Relaxed structures: Fd-3m MgAl2O4(110) on Pnma CaSnO3(001)

1 cell of MgAl2O4(110) on 1 of CaSnO3(001), with [1-10] along [100]; the film is strained by −0.3% and −2.2% in the plane and +1.1% along its normal. The learned potential PET-MAD placed the film on the substrate, for up to three pairs of terminations. DFT then relaxed up to 6 Å on each side of the interface, with the rest of the substrate held and the rest of the film rigid, and the same atoms of each slab alone.

The interface (28 Al, 14 Ca, 14 Mg, 98 O and 14 Sn atoms), relaxed in r2SCAN+rVV10:
168
Lattice="5.6828 0 0 0 7.8854 0 0 0 53.76" pbc="T T F"
O 1.856 0.077 7.32
O 1.857 3.865 7.321
O 5.346 5.914 7.535
Ca 2.968 5.916 7.801
Ca 2.935 1.973 8.07
O 5.314 1.972 8.331
Sn 0.146 4.022 8.265
Sn 0.145 7.806 8.262
O 3.999 4.301 9.248
O 4.001 7.527 9.248
O 1.009 4.285 10.06
O 1.01 7.541 10.059
O 2.567 1.97 10.342
Sn 2.828 3.944 10.934
Ca 5.336 5.914 10.947
Sn 2.829 7.883 10.934
Ca 0.265 1.972 11.029
O 3.052 5.915 11.508
O 4.504 0.44 12.06
O 4.503 3.503 12.061
O 1.7 0.425 12.628
O 1.7 3.517 12.628
O 0.218 5.914 13.145
Ca 3.147 1.971 13.638
Sn 0 0 13.715
Sn 0 3.943 13.715
Ca 2.535 5.914 13.792
O 5.465 1.971 14.285
O 3.982 4.368 14.802
O 3.982 7.46 14.802
O 1.141 4.368 15.383
O 1.141 7.46 15.383
O 2.624 1.971 15.9
Ca 5.377 5.914 16.393
Sn 2.841 0 16.47
Ca 0.306 1.971 16.547
Sn 2.841 3.943 16.47
O 3.059 5.914 17.04
O 4.542 0.425 17.557
O 4.542 3.517 17.557
O 1.7 0.425 18.138
O 1.7 3.517 18.138
O 0.218 5.914 18.655
Ca 3.147 1.971 19.148
Sn 0 0 19.225
Sn 0 3.943 19.225
Ca 2.535 5.914 19.302
O 5.465 1.971 19.795
O 3.982 4.368 20.312
O 3.982 7.46 20.312
O 1.137 4.383 20.899
O 1.161 7.424 20.86
O 2.651 1.988 21.426
Ca 5.382 5.928 21.879
Sn 2.834 3.99 21.996
Sn 2.839 7.855 21.969
Ca 0.355 1.989 22.055
O 3.122 5.921 22.639
O 4.583 0.414 22.967
O 4.545 3.525 23.057
O 1.687 0.448 23.557
O 1.726 3.531 23.655
O 0.315 5.896 24.248
Ca 3.257 1.943 24.488
Sn 5.67 7.828 24.626
Sn 5.671 3.985 24.676
O 0.001 1.975 25.032
Ca 2.788 5.995 25.341
O 3.974 7.879 25.738
O 4.069 3.985 26.052
O 1.18 0.072 26.28
O 1.015 3.816 26.471
Al 0.857 1.823 26.598
Mg 3.77 0.754 27.573
O 2.268 2.048 27.693
Al 5.146 3.997 27.691
O 2.477 5.742 27.723
O 5.294 2.012 27.833
Al 2.304 3.943 27.817
Mg 0.935 6.84 27.84
O 5.108 5.774 27.885
O 3.747 3.966 28.935
O 0.911 3.779 29.032
Al 3.769 5.899 29.105
Al 0.869 1.954 29.28
O 3.735 7.777 29.326
O 0.903 0.093 29.376
O 2.159 1.863 30.642
Mg 3.734 2.959 30.601
Mg 0.888 4.894 30.625
O 2.483 5.963 30.6
O 4.986 5.968 30.645
Al 2.326 7.848 30.627
Al 5.148 7.844 30.635
O 5.303 1.858 30.664
O 0.891 0.059 31.905
O 3.733 7.76 31.903
Al 0.892 1.938 32.071
Al 3.733 5.881 32.07
O 0.892 3.817 32.238
O 3.732 4.001 32.236
Mg 3.731 0.937 33.511
O 2.152 2.026 33.511
O 5.313 2.025 33.511
Al 2.313 3.91 33.511
Al 5.153 3.909 33.511
O 2.473 5.794 33.51
O 4.994 5.792 33.511
Mg 0.892 6.88 33.511
O 0.892 3.818 34.784
O 3.732 4.002 34.786
Al 0.892 1.938 34.952
Al 3.733 5.881 34.952
O 0.891 0.058 35.117
O 3.733 7.76 35.119
O 2.153 1.849 36.392
O 5.314 1.852 36.392
Mg 3.734 2.937 36.392
Mg 0.89 4.88 36.392
O 2.471 5.968 36.393
O 4.993 5.969 36.392
Al 2.312 7.852 36.392
Al 5.154 7.853 36.392
O 0.891 0.059 37.667
O 3.733 7.76 37.665
Al 0.892 1.938 37.833
Al 3.733 5.881 37.833
O 0.892 3.817 38
O 3.732 4.001 37.998
Mg 3.731 0.937 39.273
O 2.152 2.026 39.274
O 5.313 2.025 39.274
Al 2.313 3.91 39.273
Al 5.153 3.909 39.273
O 2.473 5.794 39.273
O 4.994 5.792 39.273
Mg 0.892 6.88 39.273
O 0.892 3.818 40.546
O 3.732 4.002 40.548
Al 0.892 1.938 40.714
Al 3.733 5.881 40.714
O 0.891 0.058 40.879
O 3.733 7.76 40.881
O 5.301 1.847 42.132
O 2.171 1.857 42.08
Mg 0.886 4.965 42.092
O 2.497 5.966 42.141
Mg 3.744 2.97 42.194
O 4.977 5.987 42.166
Al 2.322 7.829 42.158
Al 5.144 7.847 42.174
Al 0.923 1.935 43.43
O 0.895 0.089 43.458
O 3.732 7.8 43.47
O 0.792 3.785 43.615
Al 3.781 5.94 43.706
O 3.777 3.999 43.874
O 2.209 2.194 44.762
Al 2.183 4.043 44.808
O 2.408 5.774 44.889
Al 5.264 4.008 44.97
O 5.086 5.791 45.031
Mg 3.481 0.811 45.199
O 5.147 2.001 45.235
Mg 0.957 6.934 45.239
Al 1.021 1.959 46.117
O 0.973 3.757 46.232
O 1.712 0.424 46.468

The strained slab of Fd-3m MgAl2O4(110) alone (28 Al, 14 Mg and 56 O atoms), relaxed in r2SCAN+rVV10:
98
Lattice="5.6828 0 0 0 7.8854 0 0 0 33.6" pbc="T T F"
O 1.713 0.433 6.711
O 0.981 3.761 6.952
Al 1.026 1.967 7.066
Mg 0.959 6.939 7.933
Mg 3.482 0.813 7.977
O 5.153 2.011 7.96
Al 5.269 4.012 8.215
O 5.094 5.793 8.159
O 2.413 5.784 8.291
O 2.212 2.197 8.425
Al 2.187 4.054 8.37
O 3.778 4.004 9.311
Al 3.786 5.946 9.476
O 0.801 3.795 9.57
O 0.903 0.094 9.729
O 3.738 7.808 9.715
Al 0.932 1.942 9.753
Mg 3.751 2.974 10.994
O 2.506 5.971 11.045
O 4.985 5.992 11.02
Al 2.33 7.835 11.03
Al 5.154 7.853 11.015
O 2.18 1.861 11.106
O 5.31 1.853 11.055
Mg 0.894 4.968 11.098
O 0.901 0.063 12.314
O 3.743 7.765 12.312
Al 0.902 1.942 12.479
Al 3.743 5.885 12.479
O 0.902 3.822 12.646
O 3.743 4.005 12.645
Mg 3.741 0.942 13.919
O 2.162 2.031 13.92
O 5.323 2.03 13.92
Al 2.323 3.914 13.919
Al 5.163 3.913 13.92
O 2.483 5.799 13.919
O 5.004 5.797 13.919
Mg 0.902 6.884 13.92
O 0.902 3.822 15.193
O 3.742 4.006 15.195
Al 0.902 1.942 15.36
Al 3.743 5.885 15.36
O 0.901 0.063 15.526
O 3.743 7.764 15.527
O 2.163 1.854 16.8
O 5.324 1.856 16.8
Mg 3.744 2.942 16.801
Mg 0.9 4.885 16.8
O 2.481 5.972 16.801
O 5.003 5.973 16.801
Al 2.322 7.856 16.801
Al 5.164 7.857 16.801
O 0.901 0.063 18.076
O 3.743 7.765 18.074
Al 0.902 1.942 18.241
Al 3.743 5.885 18.241
O 0.902 3.822 18.409
O 3.743 4.005 18.407
Mg 3.741 0.942 19.681
O 2.162 2.031 19.682
O 5.323 2.03 19.682
Al 2.323 3.914 19.682
Al 5.163 3.913 19.682
O 2.483 5.799 19.681
O 5.004 5.797 19.681
Mg 0.902 6.884 19.682
O 0.902 3.822 20.955
O 3.742 4.006 20.957
Al 0.902 1.942 21.122
Al 3.743 5.885 21.122
O 0.901 0.063 21.288
O 3.743 7.764 21.29
O 2.182 1.861 22.488
O 5.311 1.852 22.541
Mg 0.896 4.97 22.501
O 2.507 5.971 22.55
Mg 3.754 2.974 22.603
O 4.987 5.992 22.575
Al 2.332 7.833 22.567
Al 5.154 7.851 22.583
Al 0.933 1.939 23.839
O 0.905 0.094 23.867
O 3.742 7.805 23.879
O 0.802 3.79 24.024
Al 3.791 5.945 24.115
O 3.787 4.003 24.283
O 2.219 2.199 25.171
Al 2.193 4.048 25.216
O 2.418 5.778 25.298
Al 5.274 4.012 25.379
O 5.096 5.795 25.439
Mg 3.491 0.815 25.608
O 5.157 2.006 25.644
Mg 0.967 6.939 25.648
Al 1.031 1.963 26.526
O 0.983 3.761 26.641
O 1.722 0.429 26.877
